Relaxed structures from a DFT study of SnI4 adsorbed on hydroxylated α-Al2O3(0001), with 15.3 bridging OH per nm²

They can include metastable forms and reference structures, such as a clean host or a free molecule. Learned potentials proposed many of the starting structures, and made any amorphous part.

The free adsorbate (4 I and 1 Sn atoms), relaxed in r2SCAN+rVV10:
5
pbc="F F F"
Sn 0 0 0
I -1.811 -1.252 -1.521
I 2.378 -0.04 -1.228
I -0.761 2.536 0.386
I 0.194 -1.243 2.362

A slab (49 Al, 21 H, 4 I, 84 O and 1 Sn atoms), relaxed in r2SCAN+rVV10 with the first 35 atoms held:
159
Lattice="12.5758 0 0 -6.2879 10.891 0 0 0 28" pbc="T T F"
Al 0.001 0 5
Al 8.085 1.556 5
Al 3.594 3.112 5
Al -0.897 4.668 5
Al 7.187 6.224 5
Al 2.696 7.78 5
Al -1.796 9.335 5
O 11.002 0.59 5.137
O 1.299 1.069 5.137
O 3.871 1.453 5.137
O 6.511 2.146 5.137
O 9.383 2.625 5.137
O -0.621 3.009 5.137
O 2.019 3.702 5.137
O 4.892 4.181 5.137
O 7.464 4.565 5.137
O -2.472 5.258 5.137
O 0.401 5.737 5.137
O 2.972 6.121 5.137
O 5.612 6.814 5.137
O -4.091 7.293 5.137
O -1.519 7.677 5.137
O 1.121 8.369 5.137
O 3.994 8.848 5.137
O 6.565 9.233 5.137
O -3.37 9.925 5.137
O -0.498 10.404 5.137
O 2.074 10.789 5.137
Al 5.391 1.038 6.002
Al 0.899 2.594 6.002
Al 8.984 4.149 6.002
Al 4.492 5.705 6.002
Al 0.001 7.261 6.002
Al -4.49 8.817 6.002
Al 3.594 10.373 6.002
Al 2.696 0.519 6.281
Al 10.78 2.075 6.281
Al 6.289 3.631 6.281
Al 1.797 5.187 6.281
Al -2.694 6.742 6.281
Al 5.39 8.299 6.282
Al 0.899 9.854 6.28
O 4.275 0.065 7.279
O 6.789 0.559 7.277
O 9.597 0.933 7.279
O -0.217 1.622 7.28
O 2.297 2.116 7.278
O 5.106 2.489 7.278
O 7.869 3.177 7.28
O 10.382 3.67 7.278
O 0.615 4.045 7.279
O 3.377 4.734 7.281
O 5.891 5.227 7.279
O 8.7 5.601 7.279
O -1.114 6.288 7.28
O 1.4 6.782 7.279
O 4.208 7.156 7.281
O 6.97 7.844 7.281
O -3.093 8.338 7.278
O -0.282 8.712 7.278
O 2.479 9.4 7.281
O 4.992 9.894 7.279
O -4.775 10.268 7.279
Al -1.795 9.333 8.149
Al 0.001 -0.001 8.15
Al 8.085 1.554 8.15
Al 3.594 3.11 8.15
Al -0.897 4.666 8.151
Al 7.188 6.222 8.153
Al 2.696 7.778 8.152
Al 5.387 1.038 8.611
Al 0.896 2.594 8.612
Al 8.981 4.149 8.611
Al 4.489 5.706 8.613
Al -0.001 7.261 8.611
Al -4.494 8.818 8.611
Al 3.59 10.373 8.612
O 8.36 0.119 9.464
O 11.184 0.477 9.469
O 1.11 0.963 9.463
O 3.867 1.674 9.461
O 6.697 2.035 9.461
O 9.197 2.52 9.467
O -0.622 3.232 9.465
O 2.203 3.592 9.468
O 4.704 4.076 9.466
O 7.462 4.788 9.464
O -2.288 5.144 9.467
O 0.215 5.632 9.467
O 2.972 6.343 9.468
O 5.796 6.701 9.473
O 8.297 7.187 9.467
O -1.523 7.898 9.457
O 1.307 8.257 9.468
O 3.807 8.745 9.47
O 6.563 9.454 9.464
O -3.187 9.814 9.467
O -0.687 10.299 9.463
Al 2.694 0.517 10.386
Al 10.78 2.073 10.388
Al 6.29 3.628 10.384
Al 1.798 5.185 10.389
Al -2.693 6.739 10.382
Al 5.391 8.297 10.389
Al 0.897 9.852 10.388
Al 12.553 0.021 10.721
Al 8.062 1.574 10.721
Al 3.572 3.129 10.722
Al -0.92 4.687 10.722
Al 7.165 6.242 10.727
Al 2.673 7.801 10.724
Al -1.818 9.354 10.718
O 5.118 2.65 11.55
O 6.925 0.447 11.594
H 4.823 0.597 11.646
O 9.602 1.097 11.57
O -0.423 1.542 11.628
O 2.439 1.998 11.594
H 0.332 2.155 11.649
O 7.661 3.095 11.629
O -2.044 3.554 11.611
O 0.621 4.213 11.572
O 3.173 4.647 11.638
O 6.039 5.109 11.612
O 8.708 5.764 11.567
O -1.322 6.209 11.627
O 1.552 6.666 11.615
H -0.572 6.827 11.649
O 4.215 7.325 11.574
O 6.77 7.766 11.637
O -2.943 8.218 11.598
H 7.524 8.381 11.639
O -0.278 8.871 11.554
O 2.269 9.32 11.636
O 5.144 9.778 11.614
O -4.769 10.436 11.562
O -2.218 10.872 11.639
H 8.415 3.709 11.651
H 3.93 5.258 11.657
H 3.016 9.943 11.657
H 7.268 0.179 12.45
H 2.802 1.732 12.443
H -1.646 3.267 12.436
H 6.431 4.81 12.436
H 1.956 6.377 12.437
H -2.552 7.936 12.429
H 5.55 9.497 12.438
H 9.763 1.36 12.475
H 5.302 2.846 12.468
H 0.778 4.484 12.476
H 8.89 6.011 12.473
H 4.377 7.6 12.475
H -0.114 9.111 12.467
H -4.603 10.687 12.471
I -3.949 9.118 14.9
I 3.838 2.355 15.019
I 0.4 9.855 15.064
Sn -2.023 10.725 15.836
I -2.079 10.694 18.516

A slab (49 Al, 21 H, 4 I, 84 O and 1 Sn atoms), relaxed in r2SCAN+rVV10 with the first 35 atoms held:
159
Lattice="12.5758 0 0 -6.2879 10.891 0 0 0 28" pbc="T T F"
Al 0.001 0 5
Al 8.085 1.556 5
Al 3.594 3.112 5
Al -0.897 4.668 5
Al 7.187 6.224 5
Al 2.696 7.78 5
Al -1.796 9.335 5
O 11.002 0.59 5.137
O 1.299 1.069 5.137
O 3.871 1.453 5.137
O 6.511 2.146 5.137
O 9.383 2.625 5.137
O -0.621 3.009 5.137
O 2.019 3.702 5.137
O 4.892 4.181 5.137
O 7.464 4.565 5.137
O -2.472 5.258 5.137
O 0.401 5.737 5.137
O 2.972 6.121 5.137
O 5.612 6.814 5.137
O -4.091 7.293 5.137
O -1.519 7.677 5.137
O 1.121 8.369 5.137
O 3.994 8.848 5.137
O 6.565 9.233 5.137
O -3.37 9.925 5.137
O -0.498 10.404 5.137
O 2.074 10.789 5.137
Al 5.391 1.038 6.002
Al 0.899 2.594 6.002
Al 8.984 4.149 6.002
Al 4.492 5.705 6.002
Al 0.001 7.261 6.002
Al -4.49 8.817 6.002
Al 3.594 10.373 6.002
Al 2.696 0.519 6.281
Al 10.78 2.075 6.281
Al 6.289 3.631 6.281
Al 1.797 5.187 6.281
Al -2.694 6.743 6.281
Al 5.39 8.299 6.282
Al 0.899 9.854 6.281
O 4.276 0.066 7.28
O 6.789 0.56 7.278
O 9.598 0.933 7.279
O -0.216 1.622 7.279
O 2.298 2.116 7.278
O 5.107 2.49 7.279
O 7.868 3.177 7.281
O 10.381 3.671 7.277
O 0.615 4.045 7.279
O 3.377 4.733 7.282
O 5.89 5.227 7.28
O 8.698 5.601 7.28
O -1.114 6.289 7.28
O 1.4 6.782 7.279
O 4.208 7.156 7.281
O 6.97 7.844 7.281
O -3.092 8.338 7.278
O -0.283 8.712 7.279
O 2.478 9.4 7.28
O 4.992 9.894 7.278
O -4.775 10.268 7.279
Al 0.001 -0.001 8.15
Al -0.897 4.667 8.149
Al 8.087 1.555 8.152
Al 3.595 3.11 8.151
Al 7.187 6.222 8.153
Al 2.696 7.778 8.152
Al -1.795 9.334 8.151
Al 5.389 1.038 8.611
Al 0.896 2.595 8.611
Al 8.98 4.15 8.611
Al 4.489 5.706 8.614
Al -0.003 7.261 8.611
Al -4.495 8.818 8.611
Al 3.591 10.374 8.612
O 8.358 0.12 9.461
O 11.188 0.481 9.464
O 1.111 0.965 9.463
O 3.87 1.677 9.461
O 6.694 2.034 9.471
O 9.195 2.52 9.464
O -0.624 3.231 9.461
O 2.204 3.591 9.47
O 4.705 4.077 9.471
O 7.462 4.789 9.467
O -2.29 5.148 9.465
O 0.213 5.632 9.464
O 2.97 6.342 9.469
O 5.795 6.701 9.473
O 8.297 7.189 9.469
O -1.521 7.9 9.464
O 1.304 8.256 9.469
O 3.806 8.742 9.466
O 6.562 9.455 9.461
O -3.184 9.812 9.464
O -0.684 10.3 9.467
Al 2.697 0.516 10.381
Al 10.78 2.072 10.387
Al 6.29 3.629 10.389
Al 1.794 5.184 10.39
Al -2.694 6.742 10.387
Al 5.389 8.299 10.39
Al 0.9 9.852 10.387
Al 12.556 0.021 10.72
Al 8.064 1.574 10.723
Al 3.572 3.129 10.722
Al -0.924 4.687 10.717
Al 7.163 6.246 10.726
Al 2.672 7.798 10.724
Al -1.818 9.356 10.722
O 6.942 0.442 11.615
O 9.608 1.094 11.556
O -0.421 1.538 11.64
O 2.445 1.993 11.596
O 5.114 2.653 11.569
O 7.665 3.096 11.635
O -2.054 3.557 11.594
H 8.422 3.708 11.647
O 0.616 4.212 11.561
O 3.168 4.647 11.643
O 6.042 5.11 11.616
O 8.705 5.768 11.571
O -1.322 6.207 11.629
O 1.546 6.665 11.61
O 4.213 7.324 11.575
O 6.763 7.768 11.635
O -2.941 8.223 11.614
H 7.512 8.389 11.647
O -0.277 8.879 11.569
O 2.273 9.32 11.629
O 5.132 9.784 11.595
H 3.026 9.936 11.643
O -4.764 10.429 11.551
O -2.22 10.876 11.628
H 4.82 0.601 11.652
H 0.329 2.158 11.655
H 3.921 5.263 11.663
H -0.568 6.821 11.651
H 7.346 0.152 12.436
H 2.821 1.7 12.429
H -1.706 3.288 12.447
H 6.449 4.818 12.436
H 1.932 6.382 12.442
H -2.533 7.935 12.434
H 5.493 9.533 12.448
H 9.792 1.32 12.468
H 5.281 2.905 12.477
H 0.755 4.468 12.473
H 8.876 6.036 12.474
H 4.375 7.6 12.476
H -0.113 9.144 12.474
H -4.59 10.649 12.467
I 1.748 3.169 14.879
I 6.702 9.873 15.015
I 10.014 2.272 15.085
Sn -0.104 1.487 15.833
I -0.024 1.514 18.512

A slab (49 Al, 21 H, 4 I, 84 O and 1 Sn atoms), relaxed in r2SCAN+rVV10 with the first 35 atoms held:
159
Lattice="12.5758 0 0 -6.2879 10.891 0 0 0 28" pbc="T T F"
Al 0.001 0 5
Al 8.085 1.556 5
Al 3.594 3.112 5
Al -0.897 4.668 5
Al 7.187 6.224 5
Al 2.696 7.78 5
Al -1.796 9.335 5
O 11.002 0.59 5.137
O 1.299 1.069 5.137
O 3.871 1.453 5.137
O 6.511 2.146 5.137
O 9.383 2.625 5.137
O -0.621 3.009 5.137
O 2.019 3.702 5.137
O 4.892 4.181 5.137
O 7.464 4.565 5.137
O -2.472 5.258 5.137
O 0.401 5.737 5.137
O 2.972 6.121 5.137
O 5.612 6.814 5.137
O -4.091 7.293 5.137
O -1.519 7.677 5.137
O 1.121 8.369 5.137
O 3.994 8.848 5.137
O 6.565 9.233 5.137
O -3.37 9.925 5.137
O -0.498 10.404 5.137
O 2.074 10.789 5.137
Al 5.391 1.038 6.002
Al 0.899 2.594 6.002
Al 8.984 4.149 6.002
Al 4.492 5.705 6.002
Al 0.001 7.261 6.002
Al -4.49 8.817 6.002
Al 3.594 10.373 6.002
Al 2.696 0.519 6.281
Al 10.78 2.075 6.281
Al 6.289 3.631 6.281
Al 1.797 5.187 6.281
Al -2.694 6.743 6.281
Al 5.39 8.299 6.281
Al 0.899 9.854 6.281
O 4.276 0.066 7.281
O 6.789 0.559 7.279
O 9.598 0.933 7.28
O -0.216 1.621 7.281
O 2.297 2.115 7.278
O 5.107 2.489 7.279
O 7.869 3.177 7.281
O 10.382 3.671 7.278
O 0.614 4.044 7.278
O 3.377 4.733 7.28
O 5.89 5.227 7.279
O 8.699 5.601 7.279
O -1.115 6.289 7.28
O 1.398 6.783 7.277
O 4.209 7.157 7.279
O 6.97 7.845 7.282
O -3.092 8.338 7.279
O -0.284 8.713 7.279
O 2.479 9.401 7.28
O 4.992 9.895 7.279
O -4.775 10.268 7.28
Al 2.696 7.778 8.149
Al 8.086 1.554 8.152
Al 3.594 3.111 8.15
Al -0.897 4.667 8.151
Al 7.187 6.222 8.152
Al -1.795 9.334 8.151
Al -6.287 10.89 8.153
Al 5.388 1.039 8.611
Al 0.895 2.594 8.612
Al 8.981 4.15 8.611
Al 4.489 5.707 8.612
Al -0.002 7.262 8.611
Al -4.494 8.818 8.613
Al 3.591 10.373 8.613
O 8.36 0.121 9.464
O 11.186 0.477 9.472
O 1.111 0.964 9.467
O 3.87 1.677 9.462
O 6.694 2.033 9.47
O 9.197 2.52 9.468
O -0.625 3.231 9.464
O 2.203 3.59 9.466
O 4.705 4.077 9.467
O 7.463 4.788 9.463
O -2.289 5.146 9.468
O 0.211 5.63 9.461
O 2.969 6.344 9.459
O 5.796 6.7 9.471
O 8.298 7.188 9.469
O -1.52 7.901 9.466
O 1.303 8.26 9.464
O 3.807 8.743 9.466
O 6.563 9.455 9.467
O -3.186 9.813 9.468
O -0.684 10.301 9.467
Al 2.697 0.519 10.384
Al 10.781 2.073 10.391
Al 6.289 3.629 10.385
Al 1.795 5.185 10.386
Al -2.693 6.742 10.387
Al 5.389 8.295 10.392
Al 0.9 9.853 10.387
Al 12.555 0.018 10.726
Al 8.063 1.576 10.723
Al 3.571 3.135 10.72
Al -0.922 4.688 10.721
Al 7.166 6.243 10.723
Al 2.672 7.8 10.717
Al -1.82 9.357 10.721
O 6.941 0.443 11.614
O 9.604 1.101 11.571
O -0.419 1.541 11.634
O 2.449 1.998 11.601
H 0.331 2.16 11.643
O 5.109 2.659 11.572
O 7.663 3.098 11.628
O -2.044 3.555 11.612
H 8.419 3.711 11.645
O 0.618 4.212 11.563
O 3.162 4.653 11.631
O 6.048 5.106 11.614
O 8.708 5.766 11.568
O -1.321 6.211 11.627
O 1.536 6.67 11.582
H -0.565 6.822 11.646
O 4.21 7.32 11.566
O 6.762 7.761 11.636
O -2.944 8.223 11.611
O -0.282 8.885 11.579
O 2.27 9.318 11.628
O 5.141 9.777 11.613
O -4.766 10.434 11.568
O -2.219 10.878 11.629
H 4.817 0.607 11.653
H 3.909 5.275 11.659
H 7.515 8.376 11.657
H 3.024 9.931 11.653
H 7.347 0.16 12.437
H 2.848 1.72 12.429
H -1.648 3.282 12.444
H 6.468 4.788 12.417
H 1.872 6.419 12.445
H -2.542 7.935 12.434
H 5.526 9.488 12.443
H 9.766 1.367 12.476
H 5.26 2.934 12.477
H 0.775 4.46 12.475
H 8.88 6.022 12.474
H 4.359 7.564 12.479
H -0.132 9.203 12.47
H -4.585 10.687 12.473
I 1.356 2.669 14.939
I 4.712 5.571 14.924
I 0.573 6.893 15.059
Sn 2.279 4.999 15.885
I 2.363 4.926 18.56

A slab (49 Al, 21 H, 4 I, 84 O and 1 Sn atoms), relaxed in r2SCAN+rVV10 with the first 35 atoms held:
159
Lattice="12.5758 0 0 -6.2879 10.891 0 0 0 28" pbc="T T F"
Al 0.001 0 5
Al 8.085 1.556 5
Al 3.594 3.112 5
Al -0.897 4.668 5
Al 7.187 6.224 5
Al 2.696 7.78 5
Al -1.796 9.335 5
O 11.002 0.59 5.137
O 1.299 1.069 5.137
O 3.871 1.453 5.137
O 6.511 2.146 5.137
O 9.383 2.625 5.137
O -0.621 3.009 5.137
O 2.019 3.702 5.137
O 4.892 4.181 5.137
O 7.464 4.565 5.137
O -2.472 5.258 5.137
O 0.401 5.737 5.137
O 2.972 6.121 5.137
O 5.612 6.814 5.137
O -4.091 7.293 5.137
O -1.519 7.677 5.137
O 1.121 8.369 5.137
O 3.994 8.848 5.137
O 6.565 9.233 5.137
O -3.37 9.925 5.137
O -0.498 10.404 5.137
O 2.074 10.789 5.137
Al 5.391 1.038 6.002
Al 0.899 2.594 6.002
Al 8.984 4.149 6.002
Al 4.492 5.705 6.002
Al 0.001 7.261 6.002
Al -4.49 8.817 6.002
Al 3.594 10.373 6.002
Al 2.696 0.519 6.28
Al 10.777 2.075 6.277
Al 6.29 3.632 6.283
Al 1.798 5.189 6.278
Al -2.695 6.741 6.284
Al 5.39 8.296 6.281
Al 0.901 9.854 6.282
O 4.277 0.059 7.293
O 6.784 0.551 7.286
O 9.595 0.93 7.276
O -0.223 1.624 7.268
O 2.298 2.114 7.275
O 5.103 2.483 7.281
O 7.868 3.176 7.278
O 10.381 3.672 7.275
O 0.611 4.046 7.276
O 3.378 4.733 7.274
O 5.893 5.226 7.277
O 8.7 5.603 7.276
O -1.113 6.293 7.28
O 1.4 6.78 7.274
O 4.211 7.153 7.276
O 6.973 7.847 7.28
O -3.093 8.351 7.295
O -0.279 8.719 7.287
O 2.482 9.397 7.277
O 4.992 9.891 7.271
O -4.767 10.27 7.29
Al 12.562 0.001 8.137
Al 3.591 3.117 8.147
Al 2.701 7.772 8.15
Al 8.087 1.553 8.154
Al -0.905 4.671 8.152
Al 7.19 6.223 8.156
Al -1.785 9.333 8.162
Al 5.394 1.038 8.618
Al 0.883 2.618 8.593
Al 8.981 4.146 8.612
Al 4.498 5.701 8.613
Al 0.008 7.255 8.615
Al -4.49 8.818 8.622
Al 3.585 10.363 8.612
O 1.069 0.976 9.419
O 1.322 8.25 9.45
O 8.356 0.114 9.461
O 11.175 0.47 9.461
O 3.864 1.643 9.472
O 6.703 2.029 9.46
O 9.198 2.513 9.459
O -0.628 3.232 9.458
O 2.212 3.582 9.452
O 4.712 4.061 9.453
O 7.468 4.79 9.461
O -2.287 5.144 9.46
O 0.221 5.624 9.465
O 2.978 6.332 9.461
O 5.803 6.698 9.466
O 8.304 7.19 9.465
O -1.524 7.903 9.453
O 3.82 8.733 9.46
O 6.566 9.459 9.46
O -3.162 9.849 9.535
O -0.701 10.315 9.533
Al 2.595 0.559 10.286
Al 10.771 2.068 10.387
Al 6.306 3.629 10.393
Al 1.811 5.167 10.391
Al -2.692 6.73 10.392
Al 5.398 8.288 10.395
Al 0.929 9.836 10.395
Al 12.534 0.008 10.712
Al 8.061 1.57 10.729
Al 3.613 3.12 10.724
Al -0.914 4.68 10.722
Al 7.169 6.239 10.735
Al 2.688 7.78 10.72
Al -1.773 9.308 10.752
O 2.517 1.939 11.526
O 5.153 2.643 11.527
O -0.219 8.812 11.518
O -4.74 10.465 11.53
O 6.938 0.431 11.618
O 9.603 1.091 11.562
O -0.424 1.538 11.604
H 0.286 2.2 11.616
O 7.677 3.097 11.615
O -2.051 3.553 11.594
H 8.435 3.704 11.65
O 0.628 4.182 11.569
O 3.174 4.623 11.624
O 6.036 5.109 11.599
O 8.712 5.775 11.571
O -1.318 6.199 11.613
O 1.56 6.648 11.603
H -0.571 6.818 11.649
O 4.226 7.314 11.566
O 6.769 7.766 11.622
O -2.94 8.228 11.583
O 2.294 9.308 11.605
O 5.15 9.775 11.616
H 3.927 5.236 11.676
H 7.524 8.375 11.663
H 3.047 9.92 11.653
H 5.116 0.463 11.887
O -1.956 10.773 12.095
H 0.039 8.876 12.444
H -4.702 10.774 12.444
H 7.294 0.151 12.471
H 9.761 1.303 12.482
H 2.383 1.873 12.475
H 5.302 2.814 12.462
H -1.718 3.295 12.456
H 0.783 4.451 12.476
H 6.362 4.823 12.457
H 8.886 5.997 12.488
H 1.916 6.394 12.457
H 4.393 7.546 12.479
H -2.699 7.948 12.474
H 5.521 9.511 12.462
Sn -2.008 10.722 14.19
I 1.696 0.905 14.748
I 0.545 9.671 14.811
I 5.291 2.324 14.971
I -3.065 8.251 14.988
